Relaxed surfaces of SbTe (Fm-3m)

Miller indices refer to the conventional cell with roughly a = 6.2 Å. A slab's termination, or an adsorbate's site, needn't be the most stable one. Unless it was free, the lattice is the bulk crystal's, which may come from another functional.

A (221) slab (30 Sb and 30 Te atoms), relaxed in r2SCAN+rVV10 with the first 24 atoms held:
60
Lattice="8.8625 0 0 0 13.2937 0 0 0 29.9468" pbc="T T F"
Sb 2.216 5.17 12.362
Sb 6.647 5.17 12.362
Te 0 11.817 12.362
Te 4.431 11.817 12.362
Te 2.216 2.216 13.407
Te 6.647 2.216 13.407
Sb 0 8.862 13.407
Sb 4.431 8.862 13.407
Te 0 5.908 14.451
Te 4.431 5.908 14.451
Sb 2.216 12.555 14.451
Sb 6.647 12.555 14.451
Sb 0 2.954 15.496
Sb 4.431 2.954 15.496
Te 2.216 9.601 15.496
Te 6.647 9.601 15.496
Te 0 0 16.54
Te 4.431 0 16.54
Sb 2.216 6.647 16.54
Sb 6.647 6.647 16.54
Te 2.216 3.693 17.585
Te 6.647 3.693 17.585
Sb 0 10.34 17.585
Sb 4.431 10.34 17.585
Sb 7.858 1.537 6.555
Sb 1.43 2.842 6.956
Te 2.267 6.915 7.33
Sb 7.913 4.19 7.405
Te 0.012 10.296 8.343
Te 4.458 10.27 8.35
Sb 4.475 7.459 8.944
Sb 0.122 7.497 9.026
Te 6.697 0.656 9.252
Te 2.181 0.853 9.25
Sb 2.269 11.016 10.213
Sb 6.688 11.008 10.183
Te 8.799 4.441 10.401
Te 4.398 4.451 10.466
Sb 8.838 1.444 11.132
Sb 4.343 1.542 11.2
Te 2.227 8.155 11.275
Te 6.629 8.216 11.495
Te 0.037 7.292 18.466
Sb 6.544 0.667 18.718
Te 4.449 7.355 18.657
Sb 2.192 0.781 18.838
Te 2.181 11.032 19.543
Te 6.621 11.085 19.473
Sb 4.467 4.501 19.721
Sb 0.054 4.505 19.795
Te 4.415 1.39 20.667
Te 0.135 1.557 20.757
Sb 6.637 8.035 20.947
Sb 2.262 8.054 20.97
Te 2.234 5.237 21.614
Te 6.669 5.227 21.589
Te 4.477 8.612 22.599
Sb 1.329 11.37 22.597
Sb 3.691 12.713 23.011
Sb 1.257 0.749 23.42

A (221) slab (15 Sb and 15 Te atoms), relaxed in r2SCAN+rVV10:
30
Lattice="4.4312 0 0 0 13.2937 0 0 0 28.9023" pbc="T T F"
Sb 0 0.223 7.159
Te 2.216 6.776 7.519
Te 0 10.812 7.933
Sb 2.216 3.997 8.17
Te 2.216 0.716 9.136
Sb 0 7.604 9.309
Sb 2.216 11.099 10.039
Te 0 4.462 10.202
Sb 0 1.425 11.244
Te 2.216 8.03 11.605
Te 0 11.842 12.254
Sb 2.216 5.173 12.362
Te 2.216 2.085 13.306
Sb 0 8.887 13.552
Te 0 5.908 14.451
Sb 2.216 12.555 14.451
Sb 0 2.93 15.35
Te 2.216 9.732 15.596
Sb 2.216 6.644 16.54
Te 0 13.268 16.649
Te 2.216 3.787 17.298
Sb 0 10.392 17.658
Te 0 7.355 18.7
Sb 2.216 0.718 18.863
Sb 0 4.213 19.593
Te 2.216 11.1 19.767
Sb 2.216 7.82 20.732
Te 0 1.005 20.969
Te 2.216 5.041 21.384
Sb 0 11.594 21.743

A (331) slab (22 Sb and 22 Te atoms), relaxed in r2SCAN+rVV10:
44
Lattice="8.8625 0 0 2.2156 9.6577 0 0 0 30.0945" pbc="T T F"
Te 4.384 3.538 7.152
Sb 8.553 3.802 7.158
Sb 5.14 0.895 7.375
Sb 8.051 1.155 7.427
Te 2.177 6.553 8.669
Sb 2.04 3.656 8.82
Te 6.675 6.238 8.777
Te 6.493 0.552 9.978
Te 2.153 0.431 10.087
Sb 8.77 7 10.535
Sb 4.539 6.99 10.57
Te 4.406 4.041 11.524
Te 8.885 4.107 11.562
Sb 8.959 0.924 12.038
Sb 4.34 0.972 12.099
Te 6.594 7.614 12.932
Te 2.258 7.707 12.944
Sb 2.27 4.503 13.448
Sb 6.638 4.554 13.66
Te 2.223 1.53 14.294
Te 6.587 1.515 14.302
Sb 4.393 8.106 15.041
Sb 8.9 8.159 15.053
Te 4.491 5.093 15.793
Te 8.855 5.078 15.8
Sb 4.44 2.054 16.434
Sb 8.808 2.105 16.647
Te 2.173 8.559 17.15
Te 6.7 8.651 17.162
Sb 6.738 5.636 17.995
Sb 2.119 5.684 18.057
Te 2.193 2.501 18.532
Te 6.672 2.567 18.571
Sb 8.755 9.276 19.524
Sb 4.524 9.265 19.56
Te 8.925 6.177 20.007
Te 4.585 6.056 20.117
Te 4.403 0.37 21.318
Sb 9.039 2.952 21.274
Te 0.039 0.055 21.425
Sb 3.027 5.452 22.667
Sb 5.938 5.712 22.72
Sb 2.525 2.806 22.936
Te 6.694 3.07 22.942

A (211) slab (12 Sb and 12 Te atoms), relaxed in r2SCAN+rVV10:
24
Lattice="4.4312 0 0 0 10.8543 0 0 0 28.3511" pbc="T T F"
Sb 0 9.164 6.866
Te 0 5.162 7.115
Sb 2.216 7.366 7.814
Te 2.216 1.795 8.51
Sb 0 3.614 9.42
Te 0 9.203 9.669
Sb 2.216 0.157 10.867
Te 2.216 5.435 11.038
Te 0 1.8 12.305
Sb 0 7.188 12.28
Sb 2.216 3.654 13.385
Te 2.216 8.979 13.604
Te 0 5.493 14.747
Sb 0 10.818 14.966
Te 2.216 1.818 16.046
Sb 2.216 7.285 16.071
Te 0 9.038 17.313
Sb 0 3.461 17.484
Te 2.216 5.269 18.682
Sb 2.216 0.004 18.931
Te 0 1.823 19.841
Sb 0 7.106 20.537
Te 2.216 9.311 21.236
Sb 2.216 5.308 21.485

A (100) slab (5 Sb and 5 Te atoms), relaxed in r2SCAN+rVV10:
10
Lattice="4.4312 0 0 0 4.4312 0 0 0 26.8134" pbc="T T F"
Sb 0 0 7.194
Te 2.216 2.216 7.261
Te 0 0 10.196
Sb 2.216 2.216 10.237
Sb 0 0 13.407
Te 2.216 2.216 13.407
Te 0 0 16.618
Sb 2.216 2.216 16.576
Sb 0 0 19.619
Te 2.216 2.216 19.553
